Computed properties of CuPbAlAs2 (Pmmm)

The formula and the starting structure were drawn at random, so another structure may well be more stable.

Method
The geometry is from PBE (GPAW, 550 eV cutoff) under symmetry constraints. Values from the machine-learned potential SevenNet-l3i5, r2SCAN (our DFT code) and LDA (VASP) follow a separate relaxation.

Computing times, on virtual CPUs of a shared Intel Xeon (Granite Rapids) server
Method | k-points | One run
PBE (GPAW) | 10×7×5 | 84 s on 2 CPUs
LDA (VASP) | 10×7×5 | not given
r2SCAN (our DFT code) | 10×7×5 | not given
SevenNet-l3i5 | n/a | under 1 s on 1 CPU
One run is the wall time to compute the 5-atom cell from scratch, at fixed geometry with those k-points, plus any analysis of its bands, orbitals and charges, which differs between methods.

A machine-learned potential finds that this structure, once disturbed, distorts and gains at least 216 meV per atom. The density of states is a broadened average over interpolated bands, and can be 20% or more from the value at the Fermi level itself. So the relaxed lattice, and any moduli, can be off.

Structure
The crystal is orthorhombic (Pmmm). Its primitive cell in JSON:
{"lattice_angstrom": [[3.6114, 0.0, 0.0], [0.0, 5.1497, 0.0], [0.0, 0.0, 7.1582]], "species": ["Al", "Cu", "As", "As", "Pb"], "fractional": [[0.5, 0.5, 0.0], [0.5, 0.5, 0.5], [0.0, 0.5, 0.2528], [0.0, 0.5, 0.7472], [0.0, 0.0, 0.5]]}

Properties
Property | PBE | SevenNet-l3i5 | r2SCAN | LDA
Formation energy (eV/atom) | 0.177 | 0.153 | 0.170 | 0.218
Volume per atom (Å³) | 26.62 | 26.16 | 25.81 | 24.77
Density of states at E_F (states/eV per atom) | 0.31 | n/a | 0.29 | 0.30
Highest phonon at Γ (cm⁻¹) | n/a | 262 | 259 | n/a

It has no band gap in PBE. With 13×9×6 k-points in place of 10×7×5, PBE gives a density of states at E_F of 0.37 states/eV per atom.

Stability
At 0 K, r2SCAN finds a vibration that is very soft or unstable. In PBE it is unstable against its elements.